Relaxed structures: Pnna BiNbO4(010) on Fdd2 PdF4(100)

2 cells of BiNbO4(010) on 2 of PdF4(100), with [100] along [01-1]; the film is strained by −2.4% and −4.5% in the plane and +2.3% along its normal. The learned potential PET-MAD placed the film on the substrate, for up to three pairs of terminations. DFT then relaxed up to 6 Å on each side of the interface, with the rest of the substrate held and the rest of the film rigid, and the same atoms of each slab alone.

The interface (16 Bi, 80 F, 16 Nb, 64 O and 20 Pd atoms), relaxed in r2SCAN+rVV10:
196
Lattice="5.4834 0 0 -0.2075 9.6143 0 0 0 61.44" pbc="T T F"
F 3.426 1.442 6.834
F 0.581 6.25 6.834
F 4.721 3.71 7.176
F 1.876 8.517 7.176
Pd 4.273 2.283 8.242
Pd 1.428 7.09 8.242
F 2.721 3.004 8.914
F -0.124 7.811 8.914
F 4.053 0.612 9.338
F 1.208 5.419 9.338
F 1.327 0.597 9.497
F 3.965 5.405 9.497
F 5.388 3.046 9.692
F 2.543 7.854 9.692
Pd 2.699 0.014 10.591
Pd 5.337 4.822 10.591
F 2.749 1.612 11.519
F -0.097 6.419 11.519
F 1.337 4.039 11.699
F 3.975 8.846 11.699
F 4.069 4.036 11.84
F 1.224 8.843 11.84
F 0.018 1.573 11.851
F 2.656 6.38 11.851
Pd 5.441 0.071 12.912
Pd 2.596 4.879 12.912
F 4.078 0.738 13.974
F 2.622 3.173 13.973
F 1.232 5.545 13.974
F 5.26 7.98 13.973
F 1.303 0.769 14.127
F 5.397 3.142 14.126
F 3.941 5.576 14.127
F 2.551 7.949 14.126
Pd 1.277 2.475 15.187
Pd 3.915 7.282 15.187
F 2.759 1.631 16.248
F 1.348 3.991 16.249
F -0.086 6.439 16.248
F 3.986 8.798 16.249
F 0.018 1.631 16.402
F 4.09 3.991 16.4
F 2.656 6.439 16.402
F 1.244 8.798 16.4
Pd 4.018 2.475 17.462
Pd 1.173 7.282 17.462
F 4.045 0.769 18.523
F 2.655 3.142 18.524
F 1.199 5.576 18.523
F 5.293 7.949 18.524
F 1.336 0.738 18.675
F 5.364 3.173 18.677
F 3.974 5.545 18.675
F 2.518 7.98 18.677
Pd 2.699 0.071 19.737
Pd 5.337 4.879 19.737
F 2.771 1.587 20.799
F 1.337 4.035 20.798
F -0.075 6.394 20.799
F 3.975 8.842 20.798
F 0.029 1.587 20.95
F 4.078 4.035 20.951
F 2.667 6.394 20.95
F 1.233 8.842 20.951
Pd 5.441 0.071 22.012
Pd 2.596 4.879 22.012
F 4.078 0.738 23.074
F 2.622 3.173 23.073
F 1.232 5.545 23.074
F 5.26 7.98 23.073
F 1.303 0.769 23.226
F 5.397 3.142 23.225
F 3.941 5.576 23.226
F 2.551 7.949 23.225
Pd 1.276 2.48 24.286
Pd 3.919 7.275 24.282
F -0.065 6.439 25.312
F 3.987 8.78 25.337
F 2.736 1.721 25.389
F 1.362 3.98 25.351
F -0.004 1.682 25.507
F 2.692 6.484 25.577
F 1.169 8.829 25.955
F 4.123 4.134 26.096
Pd 4.038 2.399 26.731
Pd 1.155 7.137 26.695
F 3.875 0.496 27.278
F 1.207 5.256 27.406
F 5.016 7.53 27.785
F 5.42 2.74 28.11
F 2.7 2.898 28.145
F 2.305 7.74 28.196
Pd 3.869 8.839 28.761
Pd 1.243 4.005 28.943
F 0.039 0.183 29.526
F 5.241 4.964 29.725
F 2.944 0.332 29.797
F 2.497 5.117 29.857
F 4.028 7.61 30.196
F 1.207 2.785 30.385
Bi 4.538 1.281 31.634
Bi 4.252 5.736 31.63
O 3.577 3.952 32.433
O 0.67 5.274 32.445
O 0.826 0.481 32.468
O 3.474 9.19 32.553
O 4.358 6.715 33.646
O 4.542 1.88 33.786
O 1.778 2.59 33.948
O 1.667 7.473 33.851
Nb 0.833 5.832 34.249
Nb 3.442 8.32 34.197
Nb 0.952 0.937 34.302
Nb 3.56 3.442 34.286
O 2.353 4.979 34.938
O 5.05 4.396 34.967
O 4.969 9.136 35.022
O 2.468 0.146 35.108
O 0.41 1.735 36.139
O 0.291 6.564 36.102
O 3.198 2.781 36.193
O 3.067 7.55 36.163
Bi 4.008 1.093 37.187
Bi 1.267 3.346 37.216
Bi 3.904 5.9 37.187
Bi 1.163 8.153 37.216
O 2.192 1.85 38.404
O 4.924 2.584 38.397
O 2.088 6.657 38.404
O 4.821 7.391 38.397
O 0.649 4.564 39.488
O 3.355 4.658 39.469
O 0.545 9.371 39.488
O 3.251 9.465 39.469
Nb 1.879 1.072 40.213
Nb 4.57 3.473 40.162
Nb 1.775 5.88 40.213
Nb 4.466 8.28 40.162
O 0.658 2.246 40.916
O 3.433 2.168 40.896
O 3.329 6.976 40.896
O 0.554 7.053 40.916
O 2.234 0.182 41.983
O 4.884 4.253 41.974
O 2.131 4.989 41.983
O 4.78 9.06 41.974
Bi 4.058 0.944 43.155
Bi 1.214 3.495 43.186
Bi 3.954 5.752 43.155
Bi 1.11 8.302 43.186
O 0.395 0.19 44.37
O 3.042 4.255 44.361
O 0.291 4.997 44.37
O 2.939 9.062 44.361
O 4.613 2.191 45.437
O 4.509 6.998 45.437
O 1.833 2.279 45.458
O 1.729 7.086 45.458
Nb 3.393 3.369 46.13
Nb 3.289 8.177 46.13
Nb 0.703 0.961 46.182
Nb 0.599 5.768 46.182
O 1.817 4.594 46.883
O 4.52 4.685 46.859
O 1.713 9.401 46.883
O 4.416 9.492 46.859
O 3.084 2.596 47.947
O 2.98 7.403 47.947
O 0.355 1.847 47.957
O 0.251 6.655 47.957
Bi 4.008 1.093 49.128
Bi 3.904 5.9 49.128
Bi 1.267 3.346 49.156
Bi 1.163 8.153 49.156
O 2.078 1.688 50.216
O 1.974 6.495 50.216
O 4.846 2.692 50.271
O 4.742 7.499 50.271
O 0.186 0.09 51.42
O 2.789 4.269 51.379
O 0.083 4.897 51.42
O 2.685 9.077 51.379
Nb 1.714 0.95 52.059
Nb 4.289 3.396 52.075
Nb 1.611 5.757 52.059
Nb 4.185 8.204 52.075
O 3.487 1.807 52.522
O 3.383 6.615 52.522
O 0.792 2.572 52.658
O 0.688 7.379 52.658
O 1.706 0.305 53.898
O 4.467 3.935 53.945
O 1.602 5.112 53.898
O 4.363 8.742 53.945
Bi 0.845 3.355 54.592
Bi 0.741 8.162 54.592

The strained slab of Pnna BiNbO4(010) alone (16 Bi, 16 Nb and 64 O atoms), relaxed in r2SCAN+rVV10:
96
Lattice="5.4834 0 0 -0.2075 9.6143 0 0 0 36" pbc="T T F"
Bi 4.412 1.075 6.594
Bi 4.308 5.882 6.594
O 0.805 0.487 7.213
O 0.702 5.295 7.213
O 3.588 4.091 7.254
O 3.485 8.898 7.254
O 4.482 1.839 8.527
O 4.378 6.647 8.527
O 1.807 2.606 8.613
O 1.703 7.413 8.613
Nb 0.983 1.041 9.082
Nb 3.567 3.497 9.12
Nb 0.879 5.848 9.082
Nb 3.463 8.304 9.12
O 5.115 4.315 9.746
O 5.011 9.123 9.746
O 2.493 0.151 9.776
O 2.39 4.958 9.776
O 0.433 1.737 10.891
O 3.198 2.724 10.946
O 0.329 6.545 10.891
O 3.094 7.531 10.946
Bi 4.027 1.08 12.015
Bi 1.286 3.333 12.044
Bi 3.923 5.887 12.015
Bi 1.183 8.14 12.044
O 2.211 1.837 13.232
O 4.944 2.571 13.225
O 2.108 6.644 13.232
O 4.84 7.378 13.225
O 0.668 4.551 14.316
O 3.374 4.645 14.297
O 0.564 9.358 14.316
O 3.27 9.452 14.297
Nb 1.898 1.059 15.041
Nb 4.59 3.46 14.99
Nb 1.795 5.867 15.041
Nb 4.486 8.267 14.99
O 0.677 2.233 15.744
O 3.452 2.155 15.724
O 0.573 7.04 15.744
O 3.348 6.963 15.724
O 2.253 0.169 16.811
O 4.903 4.24 16.802
O 2.15 4.976 16.811
O 4.799 9.047 16.802
Bi 4.077 0.931 17.983
Bi 1.233 3.482 18.014
Bi 3.973 5.739 17.983
Bi 1.129 8.289 18.014
O 0.414 0.177 19.198
O 3.062 4.242 19.189
O 0.31 4.984 19.198
O 2.958 9.049 19.189
O 4.632 2.178 20.265
O 1.852 2.265 20.286
O 4.528 6.985 20.265
O 1.748 7.073 20.286
Nb 0.722 0.948 21.01
Nb 3.412 3.356 20.958
Nb 0.618 5.755 21.01
Nb 3.308 8.164 20.958
O 1.836 4.581 21.711
O 4.539 4.672 21.687
O 1.733 9.388 21.711
O 4.436 9.479 21.687
O 0.374 1.834 22.786
O 3.103 2.583 22.775
O 0.271 6.642 22.786
O 2.999 7.39 22.775
Bi 4.027 1.08 23.956
Bi 1.286 3.333 23.984
Bi 3.923 5.887 23.956
Bi 1.183 8.14 23.984
O 2.097 1.675 25.045
O 1.994 6.482 25.045
O 4.865 2.679 25.1
O 4.762 7.486 25.1
O 0.206 0.077 26.248
O 2.808 4.256 26.207
O 0.102 4.884 26.248
O 2.704 9.064 26.207
Nb 1.733 0.937 26.887
Nb 4.308 3.383 26.903
Nb 1.63 5.744 26.887
Nb 4.204 8.191 26.903
O 3.506 1.794 27.35
O 3.402 6.602 27.35
O 0.811 2.559 27.486
O 0.707 7.366 27.486
O 1.725 0.292 28.726
O 1.621 5.099 28.726
O 4.486 3.922 28.773
O 4.383 8.729 28.773
Bi 0.864 3.342 29.42
Bi 0.761 8.149 29.42
